Relaxed structures: amorphous La39Hf33Zr28 oxide

A learned potential made each cell by melting and quenching, and DFT then relaxed it at 0 K.

A cell of the glass, with its volume free (Hf12La14O65Zr10), relaxed in r2SCAN+rVV10:
101
Lattice="11.2569 0 0 0 11.2569 0 0 0 11.2569" pbc="T T T"
Zr 10.807 5.54 0.074
O 4.616 1.039 0.159
Hf 4.532 5.747 0.177
La 5.487 10.082 0.247
O 6.704 5.886 0.488
O 10.368 3.659 0.581
La 1.5 8.566 0.571
La 9.235 10.409 0.743
O 1.715 4.406 0.894
La 8.156 3.787 1.006
O 3.25 6.867 1.279
O 0.557 6.627 1.524
O 9.363 6.301 1.598
O 7.202 9.036 1.555
La 0.644 2.545 1.915
O 4.583 4.562 1.93
Zr 7.482 7.077 2.142
O 10.759 9.139 2.148
O 7.472 1.526 2.189
La 5.031 2.041 2.201
O 1.796 10.346 2.318
O 10.421 0.687 2.382
Hf 2.187 5.653 2.512
O 4.932 10.713 2.517
Zr 10.474 7.343 3.128
O 9.685 3.181 3.171
O 5.798 7.153 3.247
O 7.538 5.114 3.338
O 3.157 1.571 3.442
Hf 8.843 1.377 3.6
Zr 0.101 10.58 3.569
Hf 3.212 10.777 3.575
Hf 5.443 5.17 3.739
O 8.524 7.824 3.707
O 1.123 6.834 3.836
O 1.476 4.117 3.873
La 6.585 9.585 3.968
O 8.678 10.648 4.027
O 5.83 3.212 4.077
O 3.52 5.866 4.098
O 10.206 5.89 4.593
Zr 8.946 4.36 4.71
O 3.252 9.082 4.688
O 10.914 9.156 4.91
O 1.658 11.243 4.884
O 10.432 0.768 5.165
O 5.757 0.375 5.287
O 8.182 2.407 5.305
Zr 0.804 5.525 5.446
Hf 3.938 7.311 5.472
La 2.222 2.425 5.611
O 5.478 5.691 5.723
Hf 6.118 2.202 5.813
O 5.527 8.491 5.776
O 10.874 3.643 5.879
Zr 9.48 10.285 6.068
O 4.293 2.941 6.208
O 1.901 7.154 6.233
O 7.799 9.404 6.308
La 1.622 9.452 6.53
O 8.448 4.989 6.584
La 7.246 7.091 6.61
Hf 10.332 1.993 6.87
O 2.148 4.662 7.116
O 11.047 6.173 7.245
O 8.894 0.539 7.453
O 3.963 6.945 7.503
La 5.984 10.472 7.475
O 0.807 1.402 7.568
O 10.675 9.576 7.588
La 4.615 4.685 7.79
O 6.282 2.129 7.863
O 3.765 9.973 7.935
Hf 9.622 5.142 8.296
Zr 1.554 6.381 8.333
O 9.408 3.056 8.379
O 8.857 7.16 8.387
O 6.514 5.773 8.623
O 1.853 8.37 8.676
O 6.166 8.5 8.671
O 3.448 1.794 8.896
Zr 4.02 8.232 9.079
Zr 8.174 1.572 9.227
Hf 10.228 8.572 9.273
O 0.244 4.817 9.385
La 1.949 0.052 9.555
O 6.487 0.217 9.662
Hf 5.236 2.004 9.816
O 3.109 6.081 9.794
Hf 7.262 7.022 9.932
La 2.06 3.443 9.959
O 0.12 7.183 10.107
O 4.513 3.914 10.333
O 8.967 5.489 10.266
O 8.577 8.69 10.422
O 7.064 2.794 10.47
O 11.182 9.878 10.53
O 9.262 0.909 10.633
O 5.257 7.561 10.714
O 3.336 9.562 10.667
O 1.456 1.611 11.12

A cell of the glass, with its volume free (Hf12La14O65Zr10), relaxed in r2SCAN+rVV10:
101
Lattice="11.1441 0 0 0 11.1441 0 0 0 11.1441" pbc="T T T"
O 3.071 4.346 0.233
O 0.214 7.83 0.304
O 1.678 9.882 0.338
O 5.459 6.133 0.432
Hf 4.218 2.666 0.677
Hf 8.047 9.578 0.771
O 2.741 7.223 0.935
Hf 0.369 1.838 0.956
La 7.602 5.589 1.058
La 0.502 5.593 1.247
La 3.801 10.532 1.324
O 7.842 0.308 1.508
O 2.366 1.898 1.511
O 5.436 1.354 1.644
Zr 3.946 5.732 1.612
O 5.979 9.139 1.572
Hf 0.437 9.325 1.771
O 11.037 0.177 1.98
O 9.46 9.059 2.194
O 4.496 3.843 2.412
O 9.68 5.501 2.412
O 11.072 3.17 2.523
O 2.161 5.239 2.927
O 7.464 4.119 2.988
O 7.557 7.162 3.011
O 0.3 7.572 2.993
O 2.059 9.674 3.094
Zr 6.644 1.061 3.216
O 4.724 6.673 3.219
Zr 6.026 8.43 3.541
O 8.563 1.814 3.592
La 2.402 2.998 3.613
Zr 9.359 3.751 3.6
Zr 9.501 7.257 3.622
O 6.91 10.357 3.918
La 9.548 10.929 3.865
O 4.126 0.645 4.13
La 2.378 7.302 4.128
La 5.769 4.745 4.499
O 4.241 8.992 4.495
O 0.77 0.12 4.97
O 6.33 2.132 4.951
O 9.426 5.597 5.024
O 9.362 8.656 5.025
Hf 2.711 10.546 4.955
O 3.991 3.5 5.239
O 9.933 3.147 5.538
O 6.129 7.403 5.46
O 1.21 3.347 5.742
O 9.673 0.486 6.148
Hf 4.931 1.131 6.061
O 0.531 6.728 6.1
O 2.129 8.894 6.088
O 3.45 6.581 6.165
O 2.675 1.299 6.358
Hf 0.28 1.529 6.443
Hf 10.9 4.84 6.389
Zr 4.526 8.364 6.567
La 10.97 9.28 6.612
O 6.756 4.498 6.716
O 4.139 10.432 6.684
La 8.067 2.196 6.782
O 6.613 0.241 6.863
La 7.752 6.689 6.929
Zr 3.029 3.43 6.987
O 4.946 2.432 7.607
O 1.493 4.866 7.625
Hf 1.998 6.873 7.614
O 6.166 8.582 7.815
O 0.49 0.068 7.924
O 8.952 8.725 7.906
O 9.82 5.255 8.022
O 10.489 2.484 8.106
Zr 7.479 10.123 8.158
O 3.899 4.705 8.507
O 3.542 7.873 8.48
O 0.846 8.398 8.635
O 8.459 0.682 8.723
O 2.236 2.531 8.653
Zr 5.91 4.247 8.668
La 2.809 0.274 8.909
O 6.692 6.043 8.938
O 7.831 3.281 9.077
Hf 10.356 0.49 9.506
Hf 9.737 3.746 9.571
Zr 2.087 4.29 9.656
O 1.595 6.261 9.716
La 9.896 7.46 9.75
La 5.598 7.939 10.114
O 6.857 10.169 10.118
O 0.916 0.923 10.415
Hf 2.128 8.216 10.402
O 3.818 9.414 10.446
O 4.076 1.042 10.625
O 5.717 3.368 10.631
O 9.626 10.062 10.578
La 7.135 1.424 10.682
O 0.452 3.694 10.735
O 9.636 1.995 10.842
O 9.489 5.326 10.789
O 7.944 7.724 11.084

A cell of the glass, with its volume free (Hf12La14O65Zr10), relaxed in r2SCAN+rVV10:
101
Lattice="11.3337 0 0 0 11.3337 0 0 0 11.3337" pbc="T T T"
O 9.459 5.5 0.093
Hf 7.746 6.576 0.161
O 4.988 2.718 0.297
O 0.112 9.027 0.44
O 2.748 9.539 0.488
O 10.448 2.745 0.599
O 3.377 5.039 0.942
O 6.191 11.212 0.883
O 0.727 5.218 1.201
O 6.608 5.191 1.238
La 4.242 7.392 1.303
Zr 1.059 10.71 1.446
Zr 4.224 11.033 1.351
O 9.316 10.328 1.571
Zr 9.361 1.159 1.704
Hf 5.017 4.063 1.8
Hf 10.305 4.386 1.781
O 2.528 0.581 1.899
O 7.804 7.559 1.898
O 2.182 7.022 2.359
O 11.154 0.746 2.497
O 4.705 9.372 2.456
O 8.876 3.089 2.649
La 10.116 8.232 2.575
La 7.098 9.965 2.715
Zr 2.102 4.891 2.775
O 3.374 3.287 2.999
O 4.564 5.691 3.081
O 9.674 5.838 3.077
O 8.038 0.726 3.209
O 1.076 9.535 3.157
O 4.851 0.584 3.297
O 0.344 3.868 3.328
O 6.099 3.289 3.38
La 7.366 5.624 3.564
Hf 1.721 7.838 4.077
Zr 7.773 2.348 4.336
Zr 4.306 2.2 4.394
O 6.207 7.401 4.418
O 8.805 8.944 4.39
La 0.52 1.217 4.615
O 1.964 5.721 4.672
O 11.216 7.561 4.73
La 4.081 10.339 4.951
O 2.761 1.087 5.118
La 10.722 5.23 5.22
O 3.22 8.259 5.231
O 6.398 10.051 5.219
O 8.856 3.743 5.358
La 4.412 6.134 5.446
O 6.052 1.854 5.626
Hf 7.397 8.318 5.67
O 8.909 1.18 5.82
O 6.45 4.721 5.935
O 8.635 6.622 5.918
O 3.953 3.537 6.146
O 0.289 10.653 6.099
O 0.114 2.986 6.343
La 10.502 8.627 6.7
La 7.068 0.078 6.98
Zr 9.528 2.553 7.188
O 4.524 10.955 7.203
Hf 5.684 3.198 7.251
O 6.385 7.259 7.29
Hf 7.638 5.577 7.366
La 2.002 4.095 7.46
O 3.34 6.125 7.513
O 11.145 6.38 7.473
O 8.202 9.244 7.468
O 7.491 2.29 7.93
O 9.258 4.434 8.001
La 1.095 11.321 8.074
O 5.947 4.853 8.473
O 10.477 1.471 8.658
O 4.885 2.168 8.751
O 1.973 2.028 8.852
O 4.861 8.423 8.997
Zr 6.944 8.398 9.047
O 11.268 9.289 8.958
O 2.482 9.731 9.015
Hf 4.378 10.347 9.026
Hf 4.476 6.25 9.111
O 8.395 6.656 9.052
Zr 10.345 5.805 9.217
O 6.506 10.524 9.22
O 0.387 4.252 9.509
O 3.36 4.454 9.56
Hf 3.492 2.404 10.228
O 0.543 6.735 10.208
Hf 1.476 8.554 10.345
Zr 0.209 2.241 10.357
La 6.614 1.368 10.479
O 6.001 6.837 10.477
O 3.013 6.979 10.486
La 9.662 10.194 10.534
O 4.052 0.39 10.557
O 8.066 8.53 10.734
O 0.457 0.293 10.912
Hf 1.838 5.193 10.861
O 8.739 0.961 11.113
O 1.876 3.027 11.29

A cell of the glass, with its volume free (Hf11La14O63Zr10), relaxed in r2SCAN+rVV10:
98
Lattice="11.0906 0 0 0 11.0906 0 0 0 11.0906" pbc="T T T"
Zr 9.813 3.329 0.041
La 2.945 4.036 0.037
O 0.303 7.168 0.046
O 4.853 0.389 0.142
Hf 2.089 7.965 0.55
Hf 5.98 9.713 0.614
O 7.383 0.256 0.878
Zr 6.108 1.987 0.931
O 4.294 8.572 0.968
La 2.535 0.48 1.263
O 10.184 1.573 1.278
O 6.738 4.286 1.308
O 7.133 8.145 1.313
O 4.131 2.563 1.446
O 2.805 6.2 1.421
La 5.38 6.335 1.617
Hf 9.342 10.902 1.65
O 9.924 3.885 1.985
O 1.893 9.013 2.327
O 1.88 3.122 2.433
O 9.845 9.021 2.48
O 0.347 0.196 2.78
O 5.828 10.172 2.795
O 6.101 2.144 2.991
Zr 0.018 2.409 3.014
O 8.364 0.081 3.449
O 3.458 0.732 3.398
La 7.86 3.861 3.425
Hf 3.971 2.799 3.465
O 4.652 4.815 3.456
La 2.021 5.422 3.509
La 3.96 9.054 3.598
O 8.682 6.108 3.688
Zr 0.374 9.48 3.657
O 5.81 7.36 3.787
La 7.834 8.539 3.752
Zr 6.01 0.47 4.318
O 0.023 4.392 4.305
O 9.473 2.321 4.389
O 0.554 7.349 4.463
O 0.834 1.813 4.92
O 3.401 6.927 4.874
O 2.785 3.733 5.001
Hf 10.145 6.07 4.954
O 1.984 9.559 5.06
O 4.761 2.046 5.209
Hf 5.297 5.986 5.193
O 10.253 9.944 5.35
O 7.204 10.174 5.413
O 4.649 10.447 5.439
Zr 8.86 0.452 5.515
O 6.74 4.552 5.488
O 7.204 1.72 5.625
La 2.667 0.736 5.858
O 9.083 7.555 5.94
Hf 10.655 3.023 5.992
Hf 2.024 7.775 6.112
O 9.795 4.836 6.55
O 1.453 5.89 6.681
O 6.064 7.237 6.675
Zr 5.949 2.862 6.779
O 4.586 4.979 6.877
O 9.719 1.616 6.981
Zr 2.733 4.216 6.992
Hf 9.915 8.878 7.161
La 5.898 9.637 7.349
O 3.449 8.369 7.367
O 1.023 3.081 7.453
La 7.923 5.949 7.545
O 3.823 2.455 7.634
O 0.791 8.563 7.623
O 8.598 10.255 7.554
O 1.364 0.175 8.073
O 6.135 1.135 8.098
O 6.882 3.93 8.258
O 9.577 7.476 8.602
O 3.973 10.556 8.575
La 4.538 6.596 8.775
Hf 2.274 9.538 8.803
O 2.719 4.968 8.921
Hf 0.851 1.875 9.037
La 0.509 6.005 9.094
Zr 4.439 1.307 9.268
La 8.226 0.466 9.491
O 6.904 6.447 9.611
O 2.561 7.605 9.695
O 10.191 1.667 9.795
O 6.57 9.555 9.8
O 2.503 1.75 10.211
O 8.995 4.987 10.244
O 5.313 2.85 10.271
O 0.581 3.78 10.264
Zr 6.839 4.448 10.271
O 4.882 5.34 10.691
O 7.835 2.577 10.816
O 1.926 9.892 10.754
La 8.943 7.696 10.91
O 9.408 9.984 10.938

A cell of the glass, with its volume free (Hf12La14O65Zr10), relaxed in r2SCAN+rVV10:
101
Lattice="11.2791 0 0 0 11.2791 0 0 0 11.2791" pbc="T T T"
O 7.166 1.534 0.336
Hf 9.233 1.366 0.38
O 8.014 6.122 0.464
O 9.473 10.69 0.535
O 2.052 6.405 0.659
Hf 3.68 5.206 0.786
O 5.148 3.606 0.896
O 3.505 0.863 1.049
O 1.281 10.43 1.012
O 5.336 8.717 1.24
O 11.21 1.743 1.254
La 7.436 3.922 1.293
Zr 7.403 7.948 1.356
La 6.079 10.984 1.467
O 9.399 8.235 1.638
O 2.723 3.652 1.866
La 10.303 6.137 1.998
La 3.067 8.323 2.1
Hf 1.722 0.625 2.204
O 0.242 4.151 2.254
O 8.864 1.345 2.44
O 4.124 6.092 2.595
Hf 4.383 2.787 2.692
O 7.448 9.498 2.856
La 9.794 10.186 2.896
Zr 10.395 2.613 2.992
O 9.007 4.163 3.083
O 6.836 6.814 3.147
O 5.249 1.02 3.225
O 6.17 3.764 3.196
O 2.694 10.422 3.245
O 1.035 6.886 3.287
O 0.226 0.78 3.663
O 2.748 1.724 3.9
La 1.77 4.713 3.959
Zr 5.507 5.478 4.082
O 9.625 6.725 4.214
O 5.089 9.618 4.234
O 3.972 4.045 4.311
Zr 6.651 8.424 4.539
Hf 4.051 11.261 4.512
O 11.015 9.436 4.7
O 11.064 3.051 4.841
Zr 0.024 7.466 4.958
O 5.019 7.158 5.189
Hf 1.097 1.515 5.413
La 9.021 4.774 5.386
O 7.869 9.528 5.717
O 0.207 5.515 5.818
O 1.975 8.046 5.787
O 6.325 4.613 5.924
O 2.587 0.074 6.045
O 7.548 6.876 6.142
O 5.184 0.721 6.197
O 1.83 3.101 6.422
La 4.299 3.209 6.515
O 8.791 2.61 6.736
Zr 3.664 7.547 6.697
La 7.554 0.566 6.812
O 0.058 0.649 6.892
O 3.106 5.456 6.904
O 10.442 7.964 6.941
La 0.816 9.682 6.976
Hf 8.537 8.269 7.233
O 4.492 9.333 7.408
Zr 0.608 4.461 7.497
Hf 6.579 5.598 7.732
Zr 3.916 11.252 7.79
O 9.816 4.945 8.07
O 5.102 6.818 8.103
O 3.809 1.887 8.327
O 8.181 10.003 8.29
O 5.084 4.29 8.429
O 7.103 1.814 8.622
O 2.732 7.556 8.645
O 11.173 2.858 8.691
Zr 8.902 2.961 8.714
O 7.681 7.082 8.695
O 2.115 10.881 8.709
Hf 0.256 0.836 8.955
Hf 3.506 5.554 8.979
O 1.374 5.352 9.057
O 7.574 4.508 9.234
O 11.075 10.097 9.244
O 9.563 0.95 9.601
O 9.795 7.914 9.808
Zr 9.054 5.971 9.898
La 5.1 8.52 9.893
O 4.586 11.045 9.874
La 5.248 2.428 10.018
Hf 9.176 9.795 10.037
La 0.993 7.615 10.201
O 1.441 1.357 10.449
O 3.155 4.075 10.393
O 4.587 6.318 10.638
Hf 2.681 10.993 10.768
O 10.767 5.76 10.944
O 9.348 3.325 10.966
O 2.99 9.006 11.008
O 7.358 9.171 10.971
La 0.843 3.665 11.119
